Relaxed surfaces of Nb10O23 (C2/m)

Miller indices refer to the conventional cell with roughly a = 13.0 Å, b = 3.9 Å, c = 18.2 Å, beta = 97.2°. A slab's termination, or an adsorbate's site, needn't be the most stable one. Unless it was free, the lattice is the bulk crystal's, which may come from another functional.

A (001) slab (10 Nb and 23 O atoms, net moment 1 μB), relaxed in RPBE:
33
Lattice="3.8979 0 0 -1.949 6.5336 0 0 0 31.5615" pbc="T T F"
O 0 0.001 7.446
O 1.949 2.399 7.406
O 0 4.136 7.406
Nb 0 1.919 7.888
Nb 1.949 4.616 7.888
O 0 1.893 9.649
O 1.949 4.642 9.649
O 1.949 2.391 11.725
O 0 4.143 11.726
O 0 0 11.757
Nb 0 1.906 11.92
Nb 1.949 4.628 11.92
O 0 1.919 13.758
O 1.949 4.616 13.758
O 0 0 15.781
Nb 0 1.903 15.78
O 1.949 2.379 15.781
O 0 4.154 15.781
Nb 1.949 4.63 15.781
O 0 1.918 17.803
O 1.949 4.615 17.803
Nb 0 1.906 19.642
Nb 1.949 4.627 19.642
O 0 0 19.804
O 1.949 2.39 19.836
O 0 4.143 19.836
O 0 1.892 21.912
O 1.949 4.641 21.913
Nb 0 1.918 23.674
Nb 1.949 4.615 23.674
O 0 -0.001 24.116
O 1.949 2.398 24.155
O 0 4.135 24.155

A (001) slab with H added as an adsorbate (1 H, 20 Nb and 46 O atoms, net moment 1 μB), relaxed in RPBE with the first 38 atoms held:
67
Lattice="1.949 6.5336 0 -7.7959 0 0 0 0 31.5615" pbc="T T F"
O -3.898 0.001 6.196
O 0 0.001 6.196
O -5.847 2.399 6.156
O -1.949 2.399 6.156
O -3.898 4.136 6.156
O 0 4.136 6.156
Nb -3.898 1.919 6.638
Nb 0 1.919 6.638
Nb -5.847 4.616 6.638
Nb -1.949 4.616 6.638
O -3.898 1.893 8.399
O 0 1.893 8.399
O -5.847 4.642 8.399
O -1.949 4.642 8.399
O -3.898 0 10.507
O 0 0 10.507
O -5.847 2.391 10.475
O -1.949 2.391 10.475
O -3.898 4.143 10.476
O 0 4.143 10.476
Nb -3.898 1.906 10.67
Nb 0 1.906 10.67
Nb -5.847 4.628 10.67
Nb -1.949 4.628 10.67
O -3.898 1.919 12.508
O 0 1.919 12.508
O -5.847 4.616 12.508
O -1.949 4.616 12.508
O -3.898 0 14.531
O 0 0 14.531
Nb -3.898 1.903 14.53
Nb 0 1.903 14.53
O -5.847 2.379 14.531
O -1.949 2.379 14.531
O -3.898 4.154 14.531
O 0 4.154 14.531
Nb -5.847 4.63 14.531
Nb -1.949 4.63 14.531
O -3.894 1.917 16.531
O -5.854 4.621 16.536
O -1.941 4.602 16.53
O -0.001 1.908 16.586
Nb -3.895 1.896 18.375
Nb -5.845 4.62 18.374
Nb -1.948 4.616 18.371
Nb 0.004 1.9 18.456
O -3.897 4.134 18.529
O -1.946 6.521 18.509
O -5.837 2.39 18.562
O -1.954 2.389 18.574
O 0.001 4.148 18.568
O -5.844 6.519 18.582
O -3.897 1.821 20.587
O -5.79 4.554 20.588
O -2.024 4.627 20.597
O 0.011 1.954 20.669
Nb -5.879 4.423 22.337
Nb -3.897 1.839 22.35
Nb -1.951 4.557 22.352
Nb -0.024 1.654 22.504
O -5.844 2.317 22.748
O -1.964 2.285 22.744
O -0.025 4.332 22.66
O -3.892 4.01 22.841
O -2.011 6.487 22.806
O -5.793 6.353 22.864
H 0.016 2.384 24.194

A (001) slab (20 Nb and 46 O atoms, net moment 0.8 μB), relaxed in RPBE with the first 38 atoms held:
66
Lattice="1.949 6.5336 0 -7.7959 0 0 0 0 31.5615" pbc="T T F"
O -3.898 0.001 6.196
O 0 0.001 6.196
O -5.847 2.399 6.156
O -1.949 2.399 6.156
O -3.898 4.136 6.156
O 0 4.136 6.156
Nb -3.898 1.919 6.638
Nb 0 1.919 6.638
Nb -5.847 4.616 6.638
Nb -1.949 4.616 6.638
O -3.898 1.893 8.399
O 0 1.893 8.399
O -5.847 4.642 8.399
O -1.949 4.642 8.399
O -3.898 0 10.507
O 0 0 10.507
O -5.847 2.391 10.475
O -1.949 2.391 10.475
O -3.898 4.143 10.476
O 0 4.143 10.476
Nb -3.898 1.906 10.67
Nb 0 1.906 10.67
Nb -5.847 4.628 10.67
Nb -1.949 4.628 10.67
O -3.898 1.919 12.508
O 0 1.919 12.508
O -5.847 4.616 12.508
O -1.949 4.616 12.508
O -3.898 0 14.531
O 0 0 14.531
Nb -3.898 1.903 14.53
Nb 0 1.903 14.53
O -5.847 2.379 14.531
O -1.949 2.379 14.531
O -3.898 4.154 14.531
O 0 4.154 14.531
Nb -5.847 4.63 14.531
Nb -1.949 4.63 14.531
O -3.894 1.925 16.544
O -5.85 4.61 16.544
O -0.004 1.913 16.556
O -1.944 4.621 16.556
Nb -3.893 1.916 18.385
Nb -0.001 1.898 18.401
Nb -5.851 4.62 18.386
Nb -1.948 4.638 18.402
O -3.89 0.016 18.545
O 1.941 6.52 18.546
O -5.849 2.383 18.559
O -1.947 2.401 18.572
O -0.001 4.135 18.572
O -3.896 4.152 18.559
O -0.007 1.827 20.64
O -3.898 1.993 20.621
O -5.845 4.539 20.622
O -1.937 4.707 20.641
Nb -0.071 1.756 22.419
Nb -3.944 2.118 22.377
Nb -5.796 4.415 22.378
Nb -1.873 4.778 22.419
O -3.933 0.07 22.837
O -1.904 2.318 22.846
O -5.805 6.463 22.833
O -5.976 2.371 22.948
O -0.042 4.213 22.85
O -3.762 4.16 22.95
